Relaxed structures from a DFT study of interstitial Ni at the C core of the basal 90° Shockley partial in SiC (P63mc)

They can include metastable forms and reference structures, such as a clean host or a free molecule. Learned potentials proposed many of the starting structures, and made any amorphous part.

The defect in the dipole's cell (C448NiSi448, charge +1, net moment 1 μB), relaxed in r2SCAN:
897
Lattice="19.5527 -20.1928 -1.5565 17.7566 20.1928 1.5522 0 0 12.3107" pbc="T T T"
C 8.88 -5.492 -0.06
Si 8.882 -2.421 -0.139
C 17.575 -17.964 -0.013
Si 19.364 -17.341 -0.007
C 19.453 -15.449 -0.009
Si 15.938 -14.793 -0.01
Si 21.24 -14.823 -0.009
C 15.97 -12.902 -0.011
C 21.283 -12.922 -0.011
Si 14.206 -12.271 -0.012
Si 19.511 -12.287 -0.011
Si 24.851 -12.309 -0.017
C 14.204 -10.397 -0.013
C 19.521 -10.396 -0.012
C 24.866 -10.4 -0.013
Si 12.429 -9.785 -0.015
Si 17.743 -9.765 -0.012
Si 23.084 -9.756 -0.012
Si 28.432 -9.76 -0.015
C 12.411 -7.908 -0.02
C 17.723 -7.872 -0.012
C 23.077 -7.846 -0.01
C 28.441 -7.833 -0.009
Si 8.881 -7.349 -0.034
Si 14.174 -7.281 -0.013
Si 19.493 -7.242 -0.011
Si 24.859 -7.199 -0.009
Si 30.233 -7.205 -0.017
C 14.133 -5.404 -0.011
C 19.441 -5.352 -0.01
C 24.831 -5.287 -0.004
C 30.258 -5.289 -0.021
Si 10.63 -4.861 -0.029
Si 5.395 -4.825 -0.013
Si 15.882 -4.75 -0.01
Si 21.207 -4.707 -0.011
Si 32.077 -4.689 -0.011
Si 26.62 -4.619 0.03
C 10.617 -2.994 -0.032
C 5.471 -2.937 -0.005
C 15.788 -2.859 -0.004
C 21.095 -2.812 -0.013
C 32.159 -2.784 -0.016
Si 14.008 -2.259 -0.003
Si 3.769 -2.246 0.019
Si 19.279 -2.199 -0.009
Si 24.647 -2.116 0.01
Si 30.372 -2.107 -0.029
C 13.859 -0.365 0.039
C 19.075 -0.313 -0.006
C 36.002 -0.304 -0.003
C 26.566 -2.684 0.09
C 4.032 -0.351 0.081
Si 5.901 0.233 0.145
Si 12.08 0.213 0.082
Si 27.174 0.539 0.369
Si 9.342 0.228 1.336
C 8.041 -3.055 1.403
Si 25.085 0.536 1.402
C 20.225 -17.98 1.535
Si 22.031 -17.362 1.54
C 22.117 -15.467 1.532
C 16.805 -15.43 1.528
Si 23.916 -14.851 1.526
Si 18.582 -14.807 1.528
C 13.326 -12.879 1.528
C 18.623 -12.911 1.527
C 23.953 -12.94 1.524
Si 16.856 -12.279 1.527
Si 22.177 -12.295 1.527
C 11.549 -10.405 1.525
C 16.86 -10.396 1.526
C 22.191 -10.395 1.527
C 27.54 -10.409 1.524
Si 9.773 -9.804 1.523
Si 15.085 -9.774 1.526
Si 20.409 -9.762 1.528
Si 25.76 -9.754 1.526
C 9.763 -7.936 1.511
C 15.064 -7.89 1.524
C 20.393 -7.863 1.528
C 25.762 -7.833 1.529
Si 11.525 -7.314 1.52
Si 16.827 -7.256 1.527
Si 22.169 -7.226 1.529
Si 27.548 -7.188 1.535
C 6.243 -5.467 1.522
C 11.499 -5.443 1.518
C 16.777 -5.371 1.529
C 22.122 -5.332 1.53
C 27.557 -5.269 1.546
Si 8.013 -4.897 1.475
Si 13.24 -4.781 1.522
Si 18.533 -4.727 1.529
Si 23.895 -4.677 1.532
Si 29.383 -4.656 1.532
C 2.874 -2.876 1.548
C 13.158 -2.887 1.528
C 18.423 -2.834 1.531
C 23.782 -2.782 1.534
C 29.453 -2.759 1.533
Si 6.349 -2.371 1.547
Si 11.382 -2.299 1.52
Si 16.625 -2.218 1.538
Si 21.948 -2.176 1.53
Si 33.111 -2.173 1.528
C 21.705 -0.293 1.528
C 33.354 -0.28 1.501
Si 19.91 0.328 1.537
Si 35.153 0.337 1.526
Si 29.925 0.396 1.524
C 8.962 2.111 1.453
C 14.397 2.179 1.548
C 19.735 2.221 1.538
C 24.916 2.387 1.55
Si 10.756 2.767 1.527
Si 16.172 2.826 1.542
Si 21.479 2.866 1.537
Si 31.857 2.896 1.544
C 5.248 4.693 1.54
C 10.692 4.664 1.53
C 16.076 4.714 1.54
C 21.402 4.75 1.543
C 31.921 4.783 1.543
Si 7.052 5.312 1.519
Si 12.477 5.322 1.539
Si 17.848 5.357 1.541
Si 23.152 5.404 1.55
Si 28.428 5.461 1.548
C 7.077 7.23 1.53
C 12.446 7.229 1.539
C 17.802 7.251 1.542
C 23.121 7.283 1.547
C 28.427 7.326 1.542
Si 10.657 7.859 1.54
Si 16.018 7.872 1.543
Si 21.344 7.886 1.544
Si 26.653 7.918 1.548
C 10.658 9.773 1.542
C 16.007 9.765 1.544
C 21.328 9.764 1.542
C 26.644 9.78 1.538
Si 14.23 10.405 1.544
Si 19.557 10.394 1.543
Si 24.867 10.383 1.54
C 14.249 12.309 1.547
C 19.567 12.284 1.545
C 24.864 12.253 1.536
Si 16.036 12.929 1.547
Si 21.34 12.893 1.544
C 21.378 14.775 1.546
Si 27.662 -2.092 1.607
C 11.146 -0.409 1.57
C 1.331 -0.319 1.555
C 16.425 -0.33 1.56
Si 3.132 0.3 1.577
Si 14.617 0.287 1.589
C 3.346 2.191 1.556
C 30.083 2.29 1.558
Si 5.172 2.794 1.555
Si 26.666 2.993 1.601
C 26.668 4.849 1.573
C 16.089 14.823 1.55
Si 17.883 15.447 1.552
C 17.994 17.344 1.559
Si 16.246 17.994 1.554
C 28.156 -0.239 1.737
C 6.726 -0.535 1.786
C 8.248 -0.543 2.565
Si 8.792 -2.369 2.933
Si 8.88 -7.345 3.05
C 8.874 -5.485 3.029
Si 10.612 -4.829 3.048
Si 24.689 -2.12 3.043
C 24.42 -0.237 2.998
C 30.817 -0.248 3.015
Si 22.567 0.36 3.045
Si 7.931 2.732 2.999
C 7.952 4.647 3.037
C 17.57 -17.963 3.067
Si 19.359 -17.339 3.071
C 19.45 -15.447 3.069
Si 15.949 -14.779 3.068
Si 21.237 -14.821 3.068
C 15.977 -12.894 3.067
C 21.282 -12.92 3.066
Si 14.208 -12.274 3.068
Si 19.51 -12.287 3.067
Si 24.853 -12.311 3.061
C 14.206 -10.399 3.065
C 19.52 -10.396 3.067
C 24.867 -10.4 3.065
Si 12.431 -9.789 3.062
Si 17.742 -9.766 3.066
Si 23.084 -9.757 3.066
Si 28.432 -9.759 3.066
C 12.415 -7.917 3.055
C 17.721 -7.873 3.066
C 23.078 -7.847 3.067
C 28.441 -7.832 3.074
Si 14.173 -7.28 3.059
Si 19.491 -7.242 3.067
Si 24.859 -7.2 3.068
Si 30.233 -7.205 3.076
C 14.131 -5.4 3.058
C 19.439 -5.353 3.068
C 24.834 -5.291 3.068
C 30.26 -5.289 3.084
Si 5.396 -4.827 3.072
Si 15.876 -4.746 3.065
Si 21.204 -4.709 3.068
Si 32.084 -4.696 3.075
Si 26.623 -4.621 3.075
C 5.476 -2.948 3.087
C 10.564 -2.932 3.052
C 15.772 -2.851 3.07
C 21.088 -2.817 3.068
C 32.178 -2.802 3.079
C 26.575 -2.689 3.078
Si 3.767 -2.253 3.088
Si 13.981 -2.247 3.075
Si 19.275 -2.2 3.071
Si 30.41 -2.111 3.07
C 3.956 -0.353 3.118
C 13.709 -0.363 3.127
C 19.065 -0.315 3.07
C 35.99 -0.302 3.076
Si 0.489 0.321 3.096
Si 17.273 0.312 3.083
Si 32.558 0.362 3.052
C 6.062 2.129 3.078
C 11.669 2.122 3.086
C 17.083 2.205 3.077
C 22.362 2.247 3.078
C 32.708 2.257 3.077
C 27.529 2.379 3.147
Si 13.465 2.786 3.086
Si 18.838 2.845 3.075
Si 24.078 2.931 3.099
Si 34.481 2.873 3.077
Si 29.278 3.001 3.093
C 13.382 4.683 3.077
C 18.748 4.731 3.078
C 24.035 4.802 3.1
C 29.301 4.854 3.082
Si 9.759 5.284 3.069
Si 15.165 5.338 3.08
Si 20.508 5.374 3.081
Si 25.787 5.447 3.106
Si 31.071 5.439 3.082
C 9.759 7.209 3.075
C 15.125 7.239 3.08
C 20.466 7.262 3.082
C 25.772 7.314 3.09
Si 7.977 7.865 3.073
Si 13.337 7.863 3.081
Si 18.687 7.878 3.081
Si 23.996 7.904 3.085
Si 29.311 7.922 3.082
C 13.332 9.767 3.083
C 18.672 9.764 3.082
C 23.983 9.771 3.08
Si 11.553 10.421 3.082
Si 16.898 10.399 3.083
Si 22.209 10.387 3.081
C 11.567 12.343 3.085
C 16.915 12.296 3.085
C 22.211 12.266 3.082
Si 18.694 12.915 3.085
Si 23.983 12.859 3.077
Si 13.364 12.952 3.084
C 18.745 14.805 3.089
C 13.407 14.851 3.086
Si 20.527 15.422 3.089
Si 15.215 15.467 3.088
C 15.321 17.365 3.09
Si 18.897 17.977 3.099
Si 5.746 0.237 3.165
Si 11.829 0.223 3.176
Si 27.877 0.566 3.442
Si 8.308 0.21 4.344
C 8.044 -3.014 4.515
Si 29.969 0.543 4.472
C 8.789 2.079 4.52
C 20.223 -17.979 4.609
Si 22.026 -17.358 4.612
C 22.116 -15.464 4.606
C 16.803 -15.433 4.607
Si 18.581 -14.808 4.608
Si 23.914 -14.848 4.6
C 13.324 -12.886 4.607
C 18.622 -12.912 4.607
C 23.953 -12.939 4.6
Si 16.856 -12.279 4.607
Si 22.176 -12.295 4.604
C 11.551 -10.406 4.602
C 16.86 -10.395 4.606
C 22.191 -10.395 4.605
C 27.539 -10.411 4.601
Si 9.774 -9.809 4.599
Si 15.084 -9.772 4.603
Si 20.409 -9.761 4.605
Si 25.76 -9.754 4.604
C 9.765 -7.945 4.587
C 15.062 -7.887 4.601
C 20.395 -7.861 4.605
C 25.761 -7.832 4.608
Si 11.527 -7.321 4.588
Si 16.825 -7.255 4.603
Si 22.172 -7.224 4.606
Si 27.544 -7.179 4.613
C 6.25 -5.468 4.601
C 11.505 -5.454 4.579
C 16.773 -5.369 4.604
C 22.129 -5.327 4.606
C 27.535 -5.245 4.625
Si 8.012 -4.876 4.565
Si 13.248 -4.796 4.599
Si 18.53 -4.727 4.606
Si 23.907 -4.67 4.605
Si 29.338 -4.604 4.609
C 2.874 -2.87 4.625
C 13.18 -2.913 4.605
C 18.418 -2.834 4.607
C 23.816 -2.767 4.597
C 29.336 -2.631 4.605
Si 11.412 -2.365 4.621
Si 6.359 -2.308 4.62
Si 16.62 -2.217 4.609
Si 21.96 -2.174 4.599
Si 33.121 -2.174 4.609
C 1.344 -0.319 4.643
C 16.421 -0.329 4.614
C 21.709 -0.293 4.575
C 33.354 -0.281 4.607
Si 14.612 0.288 4.627
Si 19.914 0.328 4.595
Si 35.149 0.338 4.618
Si 25.126 0.387 4.598
C 3.359 2.187 4.639
C 14.409 2.182 4.615
C 19.732 2.221 4.612
C 24.963 2.285 4.631
C 30.141 2.393 4.621
Si 10.685 2.686 4.6
Si 5.191 2.784 4.635
Si 16.175 2.827 4.615
Si 21.473 2.866 4.614
Si 31.891 2.939 4.618
C 10.656 4.619 4.61
C 5.253 4.687 4.621
C 16.079 4.715 4.616
C 21.4 4.752 4.619
C 26.666 4.836 4.648
C 31.941 4.811 4.619
Si 7.059 5.299 4.596
Si 12.457 5.299 4.614
Si 17.849 5.358 4.617
Si 23.146 5.417 4.626
Si 28.428 5.45 4.631
C 7.08 7.223 4.609
C 12.437 7.216 4.617
C 17.803 7.252 4.619
C 23.117 7.291 4.624
C 28.428 7.319 4.623
Si 10.654 7.858 4.614
Si 16.018 7.872 4.619
Si 21.342 7.889 4.621
Si 26.653 7.916 4.626
C 10.658 9.773 4.619
C 16.007 9.765 4.62
C 21.327 9.766 4.62
C 26.644 9.777 4.616
Si 14.23 10.406 4.62
Si 19.556 10.395 4.621
Si 24.868 10.382 4.618
C 14.248 12.311 4.623
C 19.566 12.284 4.623
C 24.865 12.252 4.614
Si 16.036 12.93 4.624
Si 21.34 12.892 4.622
C 16.089 14.824 4.626
C 21.378 14.774 4.625
Si 17.882 15.449 4.628
C 17.992 17.347 4.635
Si 16.242 17.994 4.631
Si 27.382 -2.064 4.673
C 6.563 -0.409 4.712
Si 3.158 0.296 4.67
Si 26.672 2.975 4.675
C 11.02 -0.533 4.825
C 26.899 -0.233 4.798
C 9.478 -0.555 5.535
Si 8.968 -2.391 5.981
C 17.575 -17.964 6.143
Si 19.364 -17.341 6.148
C 19.453 -15.449 6.147
Si 15.938 -14.793 6.145
Si 21.24 -14.823 6.147
C 15.97 -12.903 6.144
C 21.283 -12.922 6.144
Si 14.206 -12.272 6.143
Si 19.511 -12.287 6.145
Si 24.851 -12.311 6.139
C 14.205 -10.398 6.142
C 19.521 -10.396 6.144
C 24.866 -10.401 6.143
Si 12.43 -9.787 6.141
Si 17.743 -9.765 6.143
Si 23.084 -9.756 6.144
Si 28.432 -9.76 6.14
C 12.411 -7.912 6.135
C 17.722 -7.872 6.142
C 23.077 -7.846 6.145
C 28.441 -7.832 6.147
Si 8.881 -7.356 6.123
Si 14.172 -7.281 6.14
Si 19.492 -7.242 6.143
Si 24.859 -7.199 6.147
Si 30.233 -7.205 6.139
C 8.887 -5.505 6.097
C 14.131 -5.402 6.142
C 19.441 -5.352 6.143
C 30.258 -5.289 6.135
Si 10.642 -4.888 6.135
Si 5.395 -4.824 6.135
Si 15.879 -4.749 6.144
Si 21.207 -4.708 6.143
Si 32.077 -4.689 6.144
C 10.65 -3.055 6.144
C 5.468 -2.939 6.138
C 15.78 -2.856 6.149
C 21.095 -2.812 6.14
C 32.159 -2.784 6.139
Si 13.997 -2.254 6.149
Si 19.28 -2.199 6.142
Si 30.372 -2.107 6.127
C 19.08 -0.313 6.141
C 24.242 -0.262 6.102
C 35.998 -0.304 6.15
C 30.639 -0.215 6.079
Si 17.275 0.312 6.148
Si 22.501 0.35 6.126
Si 32.491 0.373 6.125
C 11.699 2.123 6.134
C 22.353 2.246 6.149
Si 7.947 2.723 6.101
Si 13.479 2.799 6.144
C 7.957 4.643 6.134
Si 9.759 5.287 6.143
Si 7.977 7.864 6.149
C 24.831 -5.287 6.151
Si 26.62 -4.619 6.186
C 26.567 -2.685 6.246
Si 3.768 -2.245 6.168
Si 24.648 -2.116 6.166
C 13.802 -0.363 6.167
C 4.025 -0.35 6.23
Si 12.004 0.229 6.202
Si 0.481 0.323 6.166
C 6.09 2.137 6.191
C 17.083 2.205 6.153
C 32.696 2.258 6.156
C 27.518 2.356 6.226
Si 18.84 2.843 6.153
Si 24.072 2.935 6.153
Si 29.27 2.949 6.175
Si 34.477 2.869 6.159
C 13.389 4.69 6.152
C 18.749 4.73 6.156
C 24.032 4.804 6.158
C 29.295 4.823 6.168
Si 15.169 5.342 6.153
Si 20.509 5.373 6.158
Si 25.786 5.444 6.18
Si 31.064 5.428 6.16
C 9.76 7.211 6.152
C 15.127 7.241 6.156
C 20.466 7.262 6.16
C 25.772 7.312 6.167
Si 13.338 7.863 6.154
Si 18.687 7.879 6.158
Si 23.996 7.902 6.163
Si 29.312 7.923 6.159
C 13.334 9.766 6.157
C 18.672 9.764 6.16
C 23.983 9.769 6.158
Si 11.556 10.416 6.158
Si 16.898 10.399 6.16
Si 22.21 10.387 6.159
C 11.573 12.332 6.163
C 16.914 12.297 6.162
C 22.213 12.266 6.159
Si 13.366 12.949 6.164
Si 18.694 12.916 6.162
Si 23.987 12.859 6.155
C 13.413 14.847 6.168
C 18.744 14.806 6.166
Si 20.527 15.425 6.166
Si 15.218 15.466 6.167
C 15.326 17.363 6.17
Si 18.897 17.978 6.177
Si 5.89 0.24 6.281
Si 27.174 0.539 6.525
Si 9.417 0.207 7.368
C 8.055 -3.03 7.524
Si 8.021 -4.884 7.615
Si 25.085 0.536 7.558
C 8.978 2.094 7.579
C 20.225 -17.981 7.691
Si 22.031 -17.363 7.695
C 22.117 -15.468 7.688
C 16.805 -15.431 7.683
Si 23.916 -14.852 7.682
Si 18.582 -14.807 7.684
C 13.327 -12.879 7.683
C 18.623 -12.912 7.683
C 23.953 -12.942 7.68
Si 16.856 -12.28 7.682
Si 22.177 -12.296 7.683
C 11.55 -10.406 7.682
C 16.861 -10.396 7.681
C 22.192 -10.396 7.683
C 27.54 -10.409 7.679
Si 9.773 -9.807 7.68
Si 15.085 -9.775 7.681
Si 20.409 -9.762 7.683
Si 25.76 -9.754 7.681
C 9.764 -7.94 7.668
C 15.065 -7.891 7.678
C 20.393 -7.863 7.683
C 25.762 -7.834 7.685
Si 11.529 -7.323 7.681
Si 16.827 -7.257 7.681
Si 22.169 -7.227 7.684
Si 27.548 -7.188 7.69
C 6.248 -5.461 7.672
C 11.508 -5.459 7.683
C 16.778 -5.372 7.681
C 22.122 -5.332 7.684
C 27.557 -5.269 7.702
Si 13.245 -4.788 7.681
Si 18.534 -4.728 7.682
Si 23.895 -4.677 7.687
Si 29.383 -4.656 7.688
C 2.868 -2.878 7.696
C 13.174 -2.894 7.691
C 18.427 -2.835 7.682
C 23.781 -2.783 7.689
C 29.454 -2.759 7.688
Si 6.344 -2.378 7.676
Si 11.403 -2.312 7.673
Si 16.632 -2.219 7.684
Si 21.948 -2.176 7.685
Si 33.11 -2.173 7.683
C 11.182 -0.418 7.731
C 1.319 -0.32 7.706
C 16.441 -0.331 7.689
C 21.705 -0.293 7.682
C 33.354 -0.28 7.657
Si 3.114 0.302 7.716
Si 14.645 0.29 7.694
Si 19.91 0.328 7.689
Si 35.152 0.337 7.681
Si 29.925 0.396 7.68
C 3.341 2.192 7.708
C 14.405 2.183 7.69
C 19.735 2.22 7.692
C 30.083 2.29 7.714
C 24.915 2.387 7.705
Si 5.167 2.798 7.699
Si 10.764 2.768 7.657
Si 16.177 2.829 7.691
Si 21.479 2.865 7.692
Si 31.857 2.896 7.7
C 5.246 4.695 7.696
C 10.694 4.665 7.684
C 16.079 4.717 7.693
C 21.402 4.75 7.698
C 26.668 4.849 7.728
C 31.921 4.782 7.699
Si 7.053 5.306 7.669
Si 12.479 5.324 7.689
Si 17.85 5.359 7.694
Si 23.153 5.404 7.705
Si 28.428 5.461 7.703
C 7.078 7.226 7.686
C 12.447 7.23 7.695
C 17.803 7.252 7.697
C 23.121 7.283 7.702
C 28.428 7.326 7.698
Si 10.657 7.859 7.691
Si 16.019 7.873 7.695
Si 21.345 7.886 7.699
Si 26.653 7.916 7.703
C 10.658 9.773 7.697
C 16.007 9.766 7.698
C 21.328 9.764 7.698
C 26.644 9.778 7.694
Si 14.23 10.405 7.698
Si 19.557 10.394 7.698
Si 24.867 10.381 7.696
C 24.864 12.249 7.692
C 14.249 12.309 7.702
C 19.567 12.284 7.7
Si 16.036 12.929 7.702
Si 21.341 12.893 7.698
C 16.088 14.823 7.705
C 21.378 14.774 7.7
Si 17.881 15.447 7.706
C 17.991 17.344 7.711
Si 16.244 17.994 7.708
Si 27.662 -2.092 7.762
Si 26.666 2.993 7.756
C 6.692 -0.54 7.894
C 28.156 -0.239 7.893
C 8.199 -0.529 8.579
Si 8.791 -2.371 9.065
Si 7.936 2.709 9.117
C 17.571 -17.964 9.223
Si 19.361 -17.34 9.227
C 19.451 -15.448 9.224
Si 15.949 -14.779 9.223
Si 21.238 -14.823 9.224
C 15.977 -12.895 9.223
C 21.282 -12.922 9.222
Si 14.209 -12.274 9.223
Si 19.51 -12.287 9.222
Si 24.854 -12.313 9.216
C 14.207 -10.4 9.221
C 19.521 -10.396 9.222
C 24.868 -10.402 9.22
Si 12.432 -9.79 9.22
Si 17.742 -9.766 9.221
Si 23.084 -9.757 9.221
Si 28.432 -9.759 9.221
C 12.418 -7.919 9.216
C 17.722 -7.874 9.22
C 23.078 -7.847 9.222
C 28.441 -7.832 9.23
Si 8.88 -7.342 9.202
Si 14.177 -7.284 9.215
Si 19.492 -7.243 9.222
Si 24.859 -7.2 9.223
Si 30.233 -7.205 9.231
C 8.873 -5.478 9.178
C 14.139 -5.407 9.213
C 19.439 -5.353 9.223
C 24.834 -5.291 9.223
C 30.26 -5.289 9.239
Si 5.391 -4.833 9.218
Si 10.613 -4.829 9.2
Si 15.885 -4.75 9.22
Si 21.205 -4.71 9.223
Si 32.084 -4.697 9.23
Si 26.623 -4.621 9.23
C 5.465 -2.957 9.221
C 10.564 -2.927 9.201
C 15.793 -2.857 9.223
C 21.089 -2.817 9.223
C 32.179 -2.802 9.235
C 26.574 -2.689 9.233
Si 3.754 -2.261 9.234
Si 14.013 -2.255 9.225
Si 19.277 -2.201 9.224
Si 24.688 -2.12 9.198
Si 30.41 -2.111 9.226
C 13.828 -0.361 9.237
C 19.066 -0.316 9.222
C 35.99 -0.302 9.233
C 24.418 -0.237 9.154
C 30.817 -0.248 9.17
Si 12.015 0.227 9.233
Si 17.275 0.311 9.23
Si 22.564 0.36 9.201
Si 32.559 0.362 9.208
C 6.056 2.118 9.221
C 11.696 2.138 9.222
C 17.084 2.205 9.23
C 22.361 2.246 9.234
C 32.709 2.257 9.232
Si 13.498 2.801 9.233
Si 18.839 2.845 9.229
Si 34.482 2.872 9.233
Si 29.278 3.001 9.248
C 7.957 4.631 9.19
C 13.392 4.692 9.231
C 18.749 4.731 9.233
C 29.301 4.854 9.238
Si 9.757 5.294 9.208
Si 15.175 5.344 9.233
Si 20.508 5.374 9.236
Si 31.071 5.439 9.237
C 9.758 7.212 9.229
C 15.128 7.243 9.235
C 20.466 7.262 9.237
C 25.772 7.313 9.246
Si 7.976 7.866 9.227
Si 13.34 7.869 9.233
Si 18.687 7.879 9.236
Si 23.996 7.903 9.241
Si 29.312 7.922 9.237
C 13.333 9.77 9.237
C 18.672 9.764 9.237
C 23.983 9.77 9.236
Si 11.554 10.422 9.236
Si 16.898 10.399 9.237
Si 22.21 10.387 9.236
C 11.567 12.343 9.24
C 16.914 12.296 9.24
C 22.213 12.268 9.237
Si 18.694 12.915 9.24
Si 23.986 12.862 9.23
Si 13.364 12.952 9.239
C 18.743 14.804 9.243
C 13.407 14.851 9.241
Si 20.525 15.42 9.24
Si 15.215 15.467 9.243
C 15.321 17.365 9.245
C 3.92 -0.36 9.259
Si 5.684 0.233 9.262
Si 0.488 0.32 9.252
C 27.529 2.379 9.303
Si 24.077 2.93 9.255
C 24.035 4.802 9.255
Si 25.786 5.446 9.262
Si 18.892 17.976 9.25
Si 27.877 0.566 9.597
Si 8.121 0.16 10.348
Si 29.969 0.543 10.628
C 9.765 -7.938 10.741
Si 11.527 -7.314 10.746
C 11.505 -5.44 10.737
Si 8.006 -4.875 10.71
C 8.026 -3.005 10.654
Si 11.442 -2.37 10.75
C 21.705 -0.294 10.732
C 8.767 2.093 10.679
Si 10.774 2.801 10.738
C 20.225 -17.979 10.765
Si 22.03 -17.36 10.771
C 22.117 -15.466 10.762
C 16.803 -15.433 10.762
Si 23.916 -14.851 10.756
Si 18.581 -14.808 10.764
C 13.323 -12.885 10.762
C 18.623 -12.912 10.762
C 23.954 -12.941 10.755
Si 16.856 -12.279 10.762
Si 22.177 -12.296 10.759
C 11.55 -10.405 10.758
C 16.86 -10.396 10.761
C 22.192 -10.396 10.76
C 27.539 -10.411 10.756
Si 9.774 -9.805 10.755
Si 15.085 -9.772 10.759
Si 20.41 -9.761 10.76
Si 25.76 -9.754 10.759
C 15.064 -7.888 10.758
C 20.395 -7.861 10.761
C 25.761 -7.831 10.763
Si 16.827 -7.257 10.76
Si 22.172 -7.224 10.761
Si 27.544 -7.178 10.769
C 6.245 -5.465 10.754
C 16.777 -5.372 10.761
C 22.129 -5.327 10.762
C 27.534 -5.245 10.78
Si 13.261 -4.802 10.753
Si 18.534 -4.728 10.762
Si 23.907 -4.67 10.761
Si 29.338 -4.604 10.764
C 2.876 -2.871 10.781
C 13.205 -2.928 10.756
C 18.424 -2.835 10.764
C 23.815 -2.767 10.753
C 29.336 -2.631 10.761
Si 6.323 -2.338 10.76
Si 16.63 -2.22 10.767
Si 21.959 -2.174 10.755
Si 33.122 -2.174 10.765
Si 27.382 -2.064 10.828
C 11.465 -0.547 10.829
C 6.462 -0.439 10.825
C 1.343 -0.32 10.801
C 16.441 -0.332 10.773
C 33.355 -0.281 10.763
Si 3.155 0.294 10.83
Si 14.648 0.287 10.785
Si 19.908 0.327 10.753
Si 35.15 0.338 10.775
Si 25.125 0.387 10.754
C 3.361 2.183 10.794
C 14.417 2.181 10.771
C 19.729 2.22 10.768
C 24.962 2.285 10.786
C 30.141 2.393 10.777
Si 5.193 2.776 10.789
Si 16.184 2.828 10.771
Si 21.472 2.865 10.77
Si 31.891 2.939 10.773
Si 26.672 2.975 10.83
C 5.256 4.68 10.775
C 10.67 4.667 10.762
C 16.082 4.716 10.772
C 21.399 4.751 10.775
C 26.666 4.836 10.804
C 31.941 4.811 10.774
Si 7.061 5.292 10.75
Si 12.481 5.323 10.769
Si 17.852 5.359 10.773
Si 23.146 5.417 10.781
Si 28.428 5.45 10.786
C 7.081 7.218 10.762
C 12.443 7.228 10.772
C 17.804 7.252 10.775
C 23.117 7.291 10.779
C 28.428 7.319 10.778
Si 10.655 7.86 10.77
Si 16.02 7.874 10.774
Si 21.342 7.889 10.777
Si 26.653 7.916 10.782
C 10.658 9.774 10.774
C 16.007 9.766 10.776
C 21.326 9.766 10.776
C 26.644 9.778 10.772
Si 14.231 10.407 10.776
Si 19.555 10.394 10.776
Si 24.868 10.383 10.773
C 14.248 12.312 10.778
C 19.565 12.283 10.778
C 24.865 12.255 10.769
Si 16.036 12.93 10.779
Si 21.339 12.891 10.776
C 16.089 14.824 10.782
C 21.375 14.772 10.778
Si 17.882 15.448 10.783
C 17.992 17.347 10.79
Si 16.242 17.994 10.787
C 26.898 -0.233 10.953
Ni 10.062 0.591 11.012
C 9.004 -0.557 11.984
C 30.639 -0.215 12.235
C 24.241 -0.262 12.257
Si 0.485 0.322 12.327
Si 17.268 0.311 12.319
Si 22.5 0.35 12.282
Si 32.491 0.373 12.281
C 6.093 2.128 12.349
C 11.703 2.131 12.297
C 17.081 2.204 12.314
C 22.352 2.246 12.304
C 32.696 2.258 12.311
Si 7.938 2.729 12.283
Si 13.499 2.802 12.304
Si 18.839 2.842 12.311
Si 24.072 2.935 12.308
Si 29.27 2.95 12.331
Si 34.478 2.87 12.315
C 7.959 4.645 12.291
C 13.392 4.692 12.308
C 18.748 4.729 12.313
C 24.032 4.804 12.313
C 29.295 4.823 12.324
Si 9.758 5.297 12.311
Si 15.174 5.344 12.31
Si 20.508 5.373 12.314
Si 25.786 5.444 12.336
Si 31.064 5.428 12.315
C 9.76 7.215 12.309
C 15.128 7.242 12.312
C 20.466 7.261 12.315
C 25.771 7.312 12.322
Si 7.976 7.866 12.305
Si 13.341 7.867 12.313
Si 18.687 7.878 12.315
Si 23.996 7.903 12.318
Si 29.311 7.924 12.315
C 13.335 9.768 12.314
C 18.671 9.764 12.315
C 23.983 9.771 12.313
Si 11.556 10.417 12.315
Si 16.898 10.399 12.316
Si 22.21 10.387 12.314
C 11.573 12.332 12.318
C 16.914 12.297 12.318
C 22.212 12.267 12.314
Si 13.366 12.949 12.32
Si 18.694 12.916 12.318
Si 23.985 12.86 12.309
C 13.413 14.848 12.323
C 18.744 14.806 12.321
Si 20.527 15.423 12.322
Si 15.219 15.466 12.322
C 15.328 17.363 12.326
Si 18.898 17.976 12.334
C 27.518 2.356 12.381
